Relaxed structures from a DFT study of an adlayer of NH on Al/Ir-terminated IrAl(110)

They can include metastable forms and reference structures, such as a clean host or a free molecule. Learned potentials proposed many of the starting structures, and made any amorphous part.

A slab (Al32H8Ir32N8), relaxed in rev-vdW-DF2 with the first 32 atoms held:
80
Lattice="10.4141 0 0 -3.4714 9.8185 0 0 0 22.5" pbc="T T F"
Ir 0.868 1.227 6
Al 3.471 1.227 6
Ir 6.075 1.227 6
Al 8.678 1.227 6
Al 0 3.682 6
Ir 2.603 3.682 6
Al 5.207 3.682 6
Ir 7.81 3.682 6
Ir -0.868 6.136 6
Al 1.736 6.136 6
Ir 4.339 6.136 6
Al 6.943 6.136 6
Al -1.736 8.591 6
Ir 0.868 8.591 6
Al 3.471 8.591 6
Ir 6.075 8.591 6
Al 0 0 8.126
Ir 2.603 0 8.126
Al 5.207 0 8.126
Ir 7.81 0 8.126
Ir -0.868 2.455 8.126
Al 1.736 2.455 8.126
Ir 4.339 2.455 8.126
Al 6.943 2.455 8.126
Al -1.736 4.909 8.126
Ir 0.868 4.909 8.126
Al 3.471 4.909 8.126
Ir 6.075 4.909 8.126
Ir -2.603 7.364 8.126
Al 0 7.364 8.126
Ir 2.603 7.364 8.126
Al 5.207 7.364 8.126
Al 3.483 1.225 10.239
Al 8.695 1.22 10.184
Ir 6.057 1.269 10.239
Al 0.001 3.637 10.213
Ir 2.598 3.682 10.208
Al 5.192 3.713 10.23
Ir 7.771 3.704 10.241
Ir -0.863 6.094 10.249
Al 1.726 6.136 10.222
Al 6.93 6.144 10.216
Al -1.724 8.556 10.247
Ir 0.868 8.595 10.196
Al 3.477 8.624 10.228
Ir 0.927 1.179 10.269
Ir 4.303 6.182 10.251
Ir 6.081 8.597 10.257
Ir 9.512 2.4 12.147
Ir 7.835 0.066 12.196
Ir 4.287 2.53 12.212
Ir 0.893 4.836 12.185
Ir 6.003 4.991 12.204
Ir 7.811 7.297 12.208
Ir 2.525 7.439 12.187
Ir -0.789 9.752 12.215
Al 5.224 0.113 12.455
Al 3.471 5.03 12.49
Al -0.066 7.264 12.471
Al 5.139 7.47 12.618
Al 1.577 2.306 12.679
Al 6.955 2.565 12.666
Al 8.674 4.799 12.667
Al -0.016 0.057 12.866
N 2.701 3.598 13.444
N 0.87 8.583 13.44
N 6.395 1.046 13.584
N -0.499 5.828 13.607
N 3.902 6.47 13.619
N 6.515 8.222 13.646
N 7.275 4.096 13.699
N 1.452 0.793 13.778
H 2.786 3.606 14.468
H 0.878 8.587 14.466
H 6.544 0.893 14.585
H -0.3 5.742 14.608
H 3.701 6.58 14.617
H 6.731 7.965 14.614
H 1.808 0.597 14.716
H 6.995 4.31 14.659

A slab (Al32H10Ir32N10), relaxed in rev-vdW-DF2 with the first 32 atoms held:
84
Lattice="10.4141 0 0 -3.4714 9.8185 0 0 0 22.5" pbc="T T F"
Ir 0.868 1.227 6
Al 3.471 1.227 6
Ir 6.075 1.227 6
Al 8.678 1.227 6
Al 0 3.682 6
Ir 2.603 3.682 6
Al 5.207 3.682 6
Ir 7.81 3.682 6
Ir -0.868 6.136 6
Al 1.736 6.136 6
Ir 4.339 6.136 6
Al 6.943 6.136 6
Al -1.736 8.591 6
Ir 0.868 8.591 6
Al 3.471 8.591 6
Ir 6.075 8.591 6
Al 0 0 8.126
Ir 2.603 0 8.126
Al 5.207 0 8.126
Ir 7.81 0 8.126
Ir -0.868 2.455 8.126
Al 1.736 2.455 8.126
Ir 4.339 2.455 8.126
Al 6.943 2.455 8.126
Al -1.736 4.909 8.126
Ir 0.868 4.909 8.126
Al 3.471 4.909 8.126
Ir 6.075 4.909 8.126
Ir -2.603 7.364 8.126
Al 0 7.364 8.126
Ir 2.603 7.364 8.126
Al 5.207 7.364 8.126
Ir 0.893 1.209 10.195
Ir 6.072 1.206 10.2
Al 8.696 1.205 10.208
Al 3.472 1.253 10.222
Al 0.027 3.673 10.208
Al 5.206 3.723 10.195
Ir -0.849 6.146 10.2
Al 1.762 6.129 10.249
Al 6.905 6.124 10.196
Ir 4.318 6.152 10.238
Al -1.761 8.582 10.222
Ir 0.871 8.589 10.225
Al 3.487 8.568 10.249
Ir 2.615 3.693 10.285
Ir 7.838 3.662 10.294
Ir 6.068 8.576 10.285
Ir 2.571 0.023 12.192
Ir 7.756 0.061 12.219
Ir -0.71 2.343 12.169
Ir 4.483 2.525 12.211
Ir 0.793 4.94 12.219
Ir 7.791 7.205 12.212
Ir 6.171 4.841 12.32
Ir 2.509 7.43 12.294
Al 5.166 0.075 12.391
Al -0.085 7.376 12.393
Al 1.966 2.587 12.615
Al 6.894 9.557 12.615
Al 7.16 2.523 12.655
Al 8.688 4.683 12.657
N 0.917 1.192 13.361
N 6.057 1.297 13.511
N 4.567 4.189 13.474
Al 3.026 5.205 13.515
N -0.948 6.136 13.514
N 6.25 6.57 13.475
Al 4.779 7.685 13.517
N 0.702 8.709 13.467
N 8.496 3.198 13.782
N 1.755 3.959 13.923
N 5.529 9.3 13.923
N 3.337 6.844 14.306
H 0.889 1.213 14.39
H 4.899 3.914 14.408
H 6.62 6.348 14.409
H 6.006 1.24 14.535
H -0.915 6.206 14.538
H 0.679 8.725 14.492
H 8.804 0.165 14.655
H 8.804 2.979 14.73
H 1.045 3.918 14.655
H 2.688 7.302 14.947

A slab (Al32H10Ir32N10), relaxed in rev-vdW-DF2 with the first 32 atoms held:
84
Lattice="10.4141 0 0 -3.4714 9.8185 0 0 0 22.5" pbc="T T F"
Ir 0.868 1.227 6
Al 3.471 1.227 6
Ir 6.075 1.227 6
Al 8.678 1.227 6
Al 0 3.682 6
Ir 2.603 3.682 6
Al 5.207 3.682 6
Ir 7.81 3.682 6
Ir -0.868 6.136 6
Al 1.736 6.136 6
Ir 4.339 6.136 6
Al 6.943 6.136 6
Al -1.736 8.591 6
Ir 0.868 8.591 6
Al 3.471 8.591 6
Ir 6.075 8.591 6
Al 0 0 8.126
Ir 2.603 0 8.126
Al 5.207 0 8.126
Ir 7.81 0 8.126
Ir -0.868 2.455 8.126
Al 1.736 2.455 8.126
Ir 4.339 2.455 8.126
Al 6.943 2.455 8.126
Al -1.736 4.909 8.126
Ir 0.868 4.909 8.126
Al 3.471 4.909 8.126
Ir 6.075 4.909 8.126
Ir -2.603 7.364 8.126
Al 0 7.364 8.126
Ir 2.603 7.364 8.126
Al 5.207 7.364 8.126
Ir 0.893 1.211 10.245
Ir 6.074 1.223 10.189
Al 8.688 1.228 10.204
Al 0.012 3.68 10.17
Al 5.197 3.681 10.214
Ir 7.793 3.688 10.247
Ir -0.842 6.12 10.244
Ir 4.338 6.133 10.189
Al 6.952 6.137 10.204
Al -1.723 8.589 10.171
Al 3.461 8.59 10.214
Ir 6.058 8.597 10.247
Al 3.465 1.209 10.272
Ir 2.624 3.669 10.267
Al 1.729 6.118 10.272
Ir 0.889 8.578 10.267
Ir 7.768 0.055 12.174
Ir 4.492 2.364 12.221
Ir -0.837 2.522 12.178
Ir 6.033 4.964 12.174
Ir 2.756 7.273 12.221
Ir -2.573 7.43 12.178
Ir 0.83 4.754 12.27
Ir -0.905 9.664 12.27
Al 7.07 2.571 12.476
Al 5.334 7.481 12.477
Al 3.351 4.653 12.676
Al 1.616 9.561 12.676
Al -0.014 0.242 12.872
Al -1.751 5.151 12.873
N 0.793 2.996 13.324
N -0.943 7.905 13.324
N 6.127 1.177 13.376
N 4.391 6.087 13.375
Al 2.322 2.007 13.529
Al 0.586 6.916 13.529
N 7.397 4.008 13.653
N 5.662 8.918 13.652
N 3.545 3.28 14.012
N 1.809 8.188 14.012
N 1.434 0.503 14.086
N -0.304 5.412 14.086
H 0.421 3.166 14.27
H -1.314 8.076 14.269
H 6.161 1.224 14.404
H 4.424 6.135 14.403
H 7.127 4.078 14.639
H 5.393 8.988 14.639
H 4.27 3.303 14.73
H 2.532 8.213 14.731
H -0.078 4.769 14.846
H -1.812 9.678 14.846

A slab (Al32H12Ir32N12), relaxed in rev-vdW-DF2 with the first 32 atoms held:
88
Lattice="10.4141 0 0 -3.4714 9.8185 0 0 0 22.5" pbc="T T F"
Ir 0.868 1.227 6
Al 3.471 1.227 6
Ir 6.075 1.227 6
Al 8.678 1.227 6
Al 0 3.682 6
Ir 2.603 3.682 6
Al 5.207 3.682 6
Ir 7.81 3.682 6
Ir -0.868 6.136 6
Al 1.736 6.136 6
Ir 4.339 6.136 6
Al 6.943 6.136 6
Al -1.736 8.591 6
Ir 0.868 8.591 6
Al 3.471 8.591 6
Ir 6.075 8.591 6
Al 0 0 8.126
Ir 2.603 0 8.126
Al 5.207 0 8.126
Ir 7.81 0 8.126
Ir -0.868 2.455 8.126
Al 1.736 2.455 8.126
Ir 4.339 2.455 8.126
Al 6.943 2.455 8.126
Al -1.736 4.909 8.126
Ir 0.868 4.909 8.126
Al 3.471 4.909 8.126
Ir 6.075 4.909 8.126
Ir -2.603 7.364 8.126
Al 0 7.364 8.126
Ir 2.603 7.364 8.126
Al 5.207 7.364 8.126
Ir 6.083 1.218 10.187
Al 8.709 1.215 10.229
Al 0.052 3.645 10.197
Al 5.224 3.749 10.153
Ir 7.837 3.694 10.231
Ir -0.87 6.108 10.231
Al 1.757 6.112 10.229
Al 6.892 6.172 10.162
Al -1.794 8.553 10.153
Ir 0.88 8.586 10.187
Al 3.482 8.583 10.243
Ir 0.9 1.183 10.32
Al 3.467 1.23 10.294
Ir 2.656 3.666 10.32
Ir 4.305 6.168 10.263
Ir 6.034 8.613 10.263
Ir -0.838 2.47 12.2
Ir 4.678 2.653 12.234
Ir 0.862 4.876 12.2
Ir -0.942 9.432 12.234
Ir 7.722 0.072 12.251
Ir 6.205 4.96 12.277
Ir 7.805 7.224 12.278
Ir 2.506 7.423 12.251
Al 5.061 0.102 12.358
Al 7.123 2.553 12.467
Al -0.034 7.161 12.468
Al -1.684 4.872 12.719
Al 1.722 2.464 12.762
N 3.223 1.403 13.077
Al 10.079 0.177 13.303
Al 3.194 5.165 13.301
N 6.135 1.233 13.412
N 0.884 8.531 13.413
N 4.757 4.246 13.537
N 6.24 6.632 13.458
Al 4.725 7.704 13.476
N -2.418 8.828 13.537
N 8.254 3.366 13.707
N -0.423 5.823 13.707
N 0.346 1.763 13.847
N 1.925 3.995 13.846
H 3.371 1.297 14.092
N 3.336 6.766 14.209
N 5.145 9.326 14.209
H 6.179 1.252 14.439
H 6.567 6.4 14.407
H 0.883 8.483 14.44
H 5.111 4.058 14.484
H -2.123 8.559 14.484
H 0.049 2.296 14.665
H 8.52 3.094 14.658
H 1.324 4.098 14.665
H -0.079 5.661 14.658
H 8.062 0.011 14.902
H 2.675 7.12 14.901

A slab (Al32H12Ir32N12), relaxed in rev-vdW-DF2 with the first 32 atoms held:
88
Lattice="10.4141 0 0 -3.4714 9.8185 0 0 0 22.5" pbc="T T F"
Ir 0.868 1.227 6
Al 3.471 1.227 6
Ir 6.075 1.227 6
Al 8.678 1.227 6
Al 0 3.682 6
Ir 2.603 3.682 6
Al 5.207 3.682 6
Ir 7.81 3.682 6
Ir -0.868 6.136 6
Al 1.736 6.136 6
Ir 4.339 6.136 6
Al 6.943 6.136 6
Al -1.736 8.591 6
Ir 0.868 8.591 6
Al 3.471 8.591 6
Ir 6.075 8.591 6
Al 0 0 8.126
Ir 2.603 0 8.126
Al 5.207 0 8.126
Ir 7.81 0 8.126
Ir -0.868 2.455 8.126
Al 1.736 2.455 8.126
Ir 4.339 2.455 8.126
Al 6.943 2.455 8.126
Al -1.736 4.909 8.126
Ir 0.868 4.909 8.126
Al 3.471 4.909 8.126
Ir 6.075 4.909 8.126
Ir -2.603 7.364 8.126
Al 0 7.364 8.126
Ir 2.603 7.364 8.126
Al 5.207 7.364 8.126
Ir 0.823 1.204 10.246
Al 3.434 1.156 10.156
Al 8.618 1.22 10.206
Al 0.005 3.69 10.205
Ir 2.628 3.701 10.182
Ir 7.782 3.687 10.17
Ir -0.797 6.136 10.225
Al 6.992 6.199 10.176
Al -1.715 8.576 10.174
Ir 0.905 8.569 10.244
Ir 6.005 1.243 10.303
Al 5.206 3.687 10.274
Ir 4.387 6.145 10.33
Al 1.781 6.167 10.261
Al 3.458 8.602 10.281
Ir 6.043 8.601 10.261
Ir 9.427 2.506 12.13
Ir 7.774 0.053 12.234
Ir 3.934 2.253 12.239
Ir 1.014 4.83 12.193
Ir 6.509 5.1 12.282
Ir -2.514 7.443 12.285
Ir 2.659 7.356 12.319
Ir -1.025 9.773 12.311
Al 1.446 2.305 12.495
Al 6.718 2.461 12.543
Al 3.758 4.82 12.54
Al -1.395 5.109 12.537
Al 6.808 9.783 12.761
N 5.247 3.632 13.137
Al 5.291 7.311 13.234
N 7.994 3.693 13.288
N 2.473 3.646 13.361
Al 2.001 9.652 13.364
Al 0.485 7.055 13.55
N -1.024 8.121 13.516
N 3.872 0.701 13.581
N 0.238 1.565 13.697
N 3.858 6.26 13.716
N 6.725 1.09 13.825
N 6.808 6.491 13.825
N 5.443 9.036 13.822
N -0.169 5.415 13.973
H 5.238 3.601 14.167
H 8.027 3.708 14.318
N 1.816 8.068 14.295
H 2.407 3.611 14.388
H 3.505 0.901 14.52
H -1.389 8.351 14.451
H 7.348 1.108 14.635
H 3.396 6.208 14.626
H 7.352 6.17 14.629
H -0.04 1.792 14.655
H 0.052 4.735 14.7
H 5.125 9.41 14.719
H 2.527 7.772 14.964

A slab (Al32H13Ir32N13), relaxed in rev-vdW-DF2 with the first 32 atoms held:
90
Lattice="10.4141 0 0 -3.4714 9.8185 0 0 0 22.5" pbc="T T F"
Ir 0.868 1.227 6
Al 3.471 1.227 6
Ir 6.075 1.227 6
Al 8.678 1.227 6
Al 0 3.682 6
Ir 2.603 3.682 6
Al 5.207 3.682 6
Ir 7.81 3.682 6
Ir -0.868 6.136 6
Al 1.736 6.136 6
Ir 4.339 6.136 6
Al 6.943 6.136 6
Al -1.736 8.591 6
Ir 0.868 8.591 6
Al 3.471 8.591 6
Ir 6.075 8.591 6
Al 0 0 8.126
Ir 2.603 0 8.126
Al 5.207 0 8.126
Ir 7.81 0 8.126
Ir -0.868 2.455 8.126
Al 1.736 2.455 8.126
Ir 4.339 2.455 8.126
Al 6.943 2.455 8.126
Al -1.736 4.909 8.126
Ir 0.868 4.909 8.126
Al 3.471 4.909 8.126
Ir 6.075 4.909 8.126
Ir -2.603 7.364 8.126
Al 0 7.364 8.126
Ir 2.603 7.364 8.126
Al 5.207 7.364 8.126
Ir 6.065 1.245 10.205
Al 8.712 1.204 10.193
Al 3.479 1.256 10.16
Al 0.013 3.682 10.214
Ir 2.587 3.678 10.238
Al 5.157 3.717 10.154
Ir 7.79 3.685 10.205
Ir -0.876 6.136 10.225
Al 1.73 6.141 10.168
Al 6.918 6.12 10.159
Ir 4.337 6.153 10.238
Ir 0.866 8.599 10.225
Al 3.476 8.578 10.213
Ir 0.896 1.219 10.289
Ir 6.092 8.567 10.289
Al -1.718 8.578 10.377
Ir 7.725 0.045 12.172
Ir 9.476 2.52 12.172
Ir 0.912 4.97 12.216
Ir 2.561 7.301 12.216
Ir 2.819 0.299 12.3
Ir 4.427 2.51 12.26
Ir 6.05 4.809 12.259
Ir 7.601 7.061 12.3
Al 6.966 2.439 12.399
Al 10.205 0.147 12.719
Al -1.518 4.992 12.745
Al 1.73 9.585 12.742
N 0.832 6.775 13.151
N -2.205 8.923 13.162
Al 1.3 2.824 13.401
Al 4.713 7.652 13.402
Al -0.636 7.814 13.435
N 6.298 1.074 13.521
N 2.895 1.96 13.462
N 8.031 3.521 13.524
N 4.569 4.133 13.508
N 6.059 6.436 13.462
Al 3.066 5.196 13.689
N 0.043 1.632 13.897
N 5.417 9.235 13.897
N -1.632 6.36 14.052
H 1.081 6.6 14.136
N 0.403 9.237 14.051
H -2.353 9.027 14.186
H 3.248 1.781 14.412
H 5 3.829 14.395
N 1.592 4.352 14.374
H 6.346 6.163 14.412
N 3.369 6.867 14.373
H 6.533 1.022 14.521
H 8.161 3.315 14.523
H -0.598 1.756 14.682
H 5.086 9.798 14.682
H 3.682 0.054 14.83
H 8.118 6.33 14.831
H 0.885 4.786 14.969
H 2.723 7.389 14.968

A slab (Al32H13Ir32N13), relaxed in rev-vdW-DF2 with the first 32 atoms held:
90
Lattice="10.4141 0 0 -3.4714 9.8185 0 0 0 22.5" pbc="T T F"
Ir 0.868 1.227 6
Al 3.471 1.227 6
Ir 6.075 1.227 6
Al 8.678 1.227 6
Al 0 3.682 6
Ir 2.603 3.682 6
Al 5.207 3.682 6
Ir 7.81 3.682 6
Ir -0.868 6.136 6
Al 1.736 6.136 6
Ir 4.339 6.136 6
Al 6.943 6.136 6
Al -1.736 8.591 6
Ir 0.868 8.591 6
Al 3.471 8.591 6
Ir 6.075 8.591 6
Al 0 0 8.126
Ir 2.603 0 8.126
Al 5.207 0 8.126
Ir 7.81 0 8.126
Ir -0.868 2.455 8.126
Al 1.736 2.455 8.126
Ir 4.339 2.455 8.126
Al 6.943 2.455 8.126
Al -1.736 4.909 8.126
Ir 0.868 4.909 8.126
Al 3.471 4.909 8.126
Ir 6.075 4.909 8.126
Ir -2.603 7.364 8.126
Al 0 7.364 8.126
Ir 2.603 7.364 8.126
Al 5.207 7.364 8.126
Al 1.67 6.119 10.131
Ir 0.884 1.239 10.239
Al 3.511 1.202 10.189
Al 8.716 1.267 10.211
Al -0.035 3.687 10.166
Ir 2.59 3.669 10.186
Al 5.253 3.673 10.226
Ir 4.338 6.146 10.152
Al 6.959 6.147 10.236
Al -1.728 8.587 10.178
Ir 6.058 8.573 10.245
Ir 6.125 1.233 10.283
Ir 7.814 3.696 10.274
Ir -0.891 6.125 10.252
Ir 0.9 8.575 10.252
Al 3.482 8.608 10.312
Ir 4.241 2.491 12.184
Ir 0.882 4.819 12.245
Ir 5.954 5.062 12.233
Ir 2.508 7.078 12.168
Ir -0.887 9.788 12.184
Ir 7.991 0.209 12.308
Ir -0.795 2.579 12.332
Al 3.476 4.851 12.294
Ir -2.559 7.467 12.262
Al 1.699 2.237 12.74
Al 5.411 7.691 12.744
Al 4.956 0.174 12.925
N 2.939 8.895 13.011
Al 6.45 2.864 13.338
N 4.345 6.245 13.335
N -2.468 9.231 13.316
N -0.74 4.319 13.376
N 8.008 1.931 13.461
N 2.798 3.573 13.495
Al 8.139 5.309 13.453
Al -0.294 7.52 13.538
N 1.132 6.402 13.553
Al 10.021 0.449 13.717
N 5.213 1.702 13.98
H 3.101 8.678 14.004
N 0.207 9.183 14.032
N 0.475 1.947 14.185
N 6.741 4.43 14.247
H -2.075 9.008 14.243
N 5.374 8.977 14.191
H -0.414 4.153 14.339
H 1.547 6.078 14.436
H 4.287 6.094 14.355
N -1.77 6.811 14.361
H 8.229 1.825 14.468
H 3.001 3.538 14.503
H 4.567 1.876 14.751
H -0.193 9.736 14.791
H 0.292 2.653 14.897
H 6.128 4.878 14.929
H 4.606 9.08 14.857
H -2.422 7.268 15

A slab (Al32H14Ir32N14), relaxed in rev-vdW-DF2 with the first 32 atoms held:
92
Lattice="10.4141 0 0 -3.4714 9.8185 0 0 0 22.5" pbc="T T F"
Ir 0.868 1.227 6
Al 3.471 1.227 6
Ir 6.075 1.227 6
Al 8.678 1.227 6
Al 0 3.682 6
Ir 2.603 3.682 6
Al 5.207 3.682 6
Ir 7.81 3.682 6
Ir -0.868 6.136 6
Al 1.736 6.136 6
Ir 4.339 6.136 6
Al 6.943 6.136 6
Al -1.736 8.591 6
Ir 0.868 8.591 6
Al 3.471 8.591 6
Ir 6.075 8.591 6
Al 0 0 8.126
Ir 2.603 0 8.126
Al 5.207 0 8.126
Ir 7.81 0 8.126
Ir -0.868 2.455 8.126
Al 1.736 2.455 8.126
Ir 4.339 2.455 8.126
Al 6.943 2.455 8.126
Al -1.736 4.909 8.126
Ir 0.868 4.909 8.126
Al 3.471 4.909 8.126
Ir 6.075 4.909 8.126
Ir -2.603 7.364 8.126
Al 0 7.364 8.126
Ir 2.603 7.364 8.126
Al 5.207 7.364 8.126
Al 3.489 1.271 10.146
Ir 0.901 1.193 10.235
Ir 6.083 1.235 10.2
Al 8.725 1.216 10.225
Al 0.01 3.687 10.175
Al 5.184 3.71 10.162
Ir 7.816 3.674 10.248
Al 1.722 6.129 10.164
Ir 4.354 6.139 10.23
Al 6.915 6.099 10.192
Ir -0.886 6.15 10.211
Ir 0.865 8.576 10.223
Al 3.477 8.556 10.242
Ir 2.608 3.693 10.26
Al -1.73 8.577 10.335
Ir 6.086 8.556 10.28
Ir 7.718 0.071 12.192
Ir 2.808 0.261 12.237
Ir -0.738 2.543 12.218
Ir 4.437 2.48 12.225
Ir 1.047 4.77 12.244
Ir 2.522 7.213 12.23
Ir 5.997 4.813 12.299
Ir 7.607 7.12 12.317
Al 7.162 2.537 12.611
Al 1.735 9.556 12.626
Al 10.147 0.21 12.877
N -2.241 8.999 13.096
N 0.847 6.556 13.206
Al -0.574 7.718 13.26
N 6.196 1.128 13.436
N 2.922 1.872 13.449
N 4.438 4.146 13.422
N -0.52 4.204 13.431
N 6.009 6.499 13.446
Al 4.641 7.674 13.396
Al 8.337 5.076 13.484
N 0.421 9.149 13.922
N 0.096 1.663 14.046
Al 1.463 2.874 13.951
N 7.127 3.833 13.996
Al 2.917 5.068 13.997
N 5.334 9.254 13.976
H -2.198 9.018 14.132
H 1.018 6.436 14.219
H 3.399 1.619 14.331
H 4.836 3.797 14.311
N -1.751 6.676 14.309
N 3.294 6.838 14.332
H -0.3 4.021 14.429
H 6.259 6.255 14.417
H 6.316 1.065 14.459
H 9.767 1.82 14.732
H 6.527 3.821 14.823
H 0.202 9.706 14.754
H 4.96 9.796 14.758
H 2.663 7.404 14.907
H -2.412 7.114 14.956
N 2.134 3.98 15.239
H 1.763 4.252 16.146

A slab (Al32H14Ir32N14), relaxed in rev-vdW-DF2 with the first 32 atoms held:
92
Lattice="10.4141 0 0 -3.4714 9.8185 0 0 0 22.5" pbc="T T F"
Ir 0.868 1.227 6
Al 3.471 1.227 6
Ir 6.075 1.227 6
Al 8.678 1.227 6
Al 0 3.682 6
Ir 2.603 3.682 6
Al 5.207 3.682 6
Ir 7.81 3.682 6
Ir -0.868 6.136 6
Al 1.736 6.136 6
Ir 4.339 6.136 6
Al 6.943 6.136 6
Al -1.736 8.591 6
Ir 0.868 8.591 6
Al 3.471 8.591 6
Ir 6.075 8.591 6
Al 0 0 8.126
Ir 2.603 0 8.126
Al 5.207 0 8.126
Ir 7.81 0 8.126
Ir -0.868 2.455 8.126
Al 1.736 2.455 8.126
Ir 4.339 2.455 8.126
Al 6.943 2.455 8.126
Al -1.736 4.909 8.126
Ir 0.868 4.909 8.126
Al 3.471 4.909 8.126
Ir 6.075 4.909 8.126
Ir -2.603 7.364 8.126
Al 0 7.364 8.126
Ir 2.603 7.364 8.126
Al 5.207 7.364 8.126
Al 3.443 1.232 10.18
Ir 6.076 1.226 10.177
Al 8.7 1.241 10.228
Al 0.04 3.703 10.184
Al 5.193 3.707 10.18
Ir 7.843 3.678 10.235
Ir -0.87 6.137 10.208
Al 1.728 6.092 10.184
Al 6.924 6.135 10.209
Al -1.74 8.608 10.209
Ir 0.882 8.562 10.235
Al 3.466 8.566 10.228
Ir 0.88 1.163 10.265
Ir 2.631 3.663 10.272
Ir 4.404 6.146 10.265
Ir 6.07 8.595 10.304
Ir 7.696 0.081 12.169
Ir 4.511 2.333 12.189
Ir -0.703 2.555 12.214
Ir -2.346 7.181 12.233
Ir 2.563 7.176 12.214
Ir 1.053 4.778 12.314
Ir 6.161 4.774 12.316
Ir -0.711 9.783 12.317
Al 7.297 2.566 12.713
Al 1.749 9.448 12.713
Al 10.186 0.188 12.915
Al 4.952 7.518 12.917
N 6.456 6.536 13.335
N -2.274 8.916 13.335
N 6.156 1.171 13.403
N 2.945 1.705 13.354
N 4.582 4.02 13.353
N -0.593 4.223 13.419
N 1.026 6.517 13.418
N 5.33 9.119 13.808
Al 1.546 2.805 13.867
Al 3.077 4.971 13.866
Al 8.424 5.331 13.933
Al -0.483 7.466 13.933
N 0.115 1.671 14.046
N 3.668 6.699 14.047
N 7.216 3.919 14.054
N 0.447 9.074 14.054
H 3.399 1.496 14.26
H 4.93 3.662 14.259
H 6.205 1.135 14.436
H -0.313 3.923 14.374
H 1.403 6.352 14.373
H 6.553 6.502 14.367
H -2.212 8.837 14.368
H 4.924 9.408 14.7
H -0.608 1.832 14.753
H 6.531 3.901 14.818
H 3.274 7.326 14.754
H 0.236 9.726 14.818
N 2.337 3.87 15.138
N -1.429 6.534 15.2
H 1.907 4.176 16.011
H -1.162 6.347 16.167

A slab (Al32H14Ir32N14), relaxed in rev-vdW-DF2 with the first 32 atoms held:
92
Lattice="10.4141 0 0 -3.4714 9.8185 0 0 0 22.5" pbc="T T F"
Ir 0.868 1.227 6
Al 3.471 1.227 6
Ir 6.075 1.227 6
Al 8.678 1.227 6
Al 0 3.682 6
Ir 2.603 3.682 6
Al 5.207 3.682 6
Ir 7.81 3.682 6
Ir -0.868 6.136 6
Al 1.736 6.136 6
Ir 4.339 6.136 6
Al 6.943 6.136 6
Al -1.736 8.591 6
Ir 0.868 8.591 6
Al 3.471 8.591 6
Ir 6.075 8.591 6
Al 0 0 8.126
Ir 2.603 0 8.126
Al 5.207 0 8.126
Ir 7.81 0 8.126
Ir -0.868 2.455 8.126
Al 1.736 2.455 8.126
Ir 4.339 2.455 8.126
Al 6.943 2.455 8.126
Al -1.736 4.909 8.126
Ir 0.868 4.909 8.126
Al 3.471 4.909 8.126
Ir 6.075 4.909 8.126
Ir -2.603 7.364 8.126
Al 0 7.364 8.126
Ir 2.603 7.364 8.126
Al 5.207 7.364 8.126
Ir 0.887 1.181 10.2
Ir 6.094 1.181 10.2
Al 3.487 1.252 10.206
Al 8.693 1.252 10.206
Al 0.007 3.726 10.179
Al 5.214 3.726 10.179
Ir -0.873 6.128 10.248
Al 1.636 6.133 10.154
Ir 4.334 6.128 10.248
Al 6.843 6.132 10.154
Ir 2.599 3.675 10.264
Ir 7.806 3.675 10.264
Al -1.678 8.588 10.324
Ir 0.895 8.638 10.284
Al 3.529 8.588 10.324
Ir 6.102 8.638 10.283
Ir -0.653 2.505 12.153
Ir 4.554 2.505 12.153
Ir 2.663 6.906 12.187
Ir 7.872 6.905 12.186
Ir 2.653 0.308 12.342
Ir 7.86 0.308 12.341
Ir 0.882 4.878 12.322
Ir 6.09 4.878 12.321
Al 1.72 9.816 12.549
Al 6.928 9.816 12.548
Al 2.207 2.822 12.785
Al 7.415 2.823 12.788
N -2.048 8.616 13.184
N 3.156 8.619 13.183
N 0.98 1.49 13.363
N 6.188 1.491 13.363
N 0.991 6.644 13.387
N 6.199 6.643 13.386
N -0.635 4.071 13.472
N 4.573 4.072 13.473
Al -0.415 7.779 13.939
Al 4.792 7.778 13.934
Al -1.822 5.383 14.021
Al 3.384 5.382 14.019
N 0.457 9.442 13.969
N 5.665 9.44 13.967
N 2 4.159 14.112
N 7.208 4.16 14.114
H -2.393 8.729 14.158
H 2.819 8.732 14.16
H -0.227 3.662 14.328
H 4.98 3.663 14.328
H 1.242 6.342 14.348
H 6.449 6.341 14.348
H 0.919 1.468 14.393
H 6.126 1.467 14.394
H 3.858 0.293 14.741
H 9.065 0.29 14.74
H 1.308 4.131 14.864
H 6.515 4.134 14.864
N -1.109 6.605 15.186
N 4.099 6.603 15.184
H -1.508 6.83 16.097
H 3.681 6.839 16.084
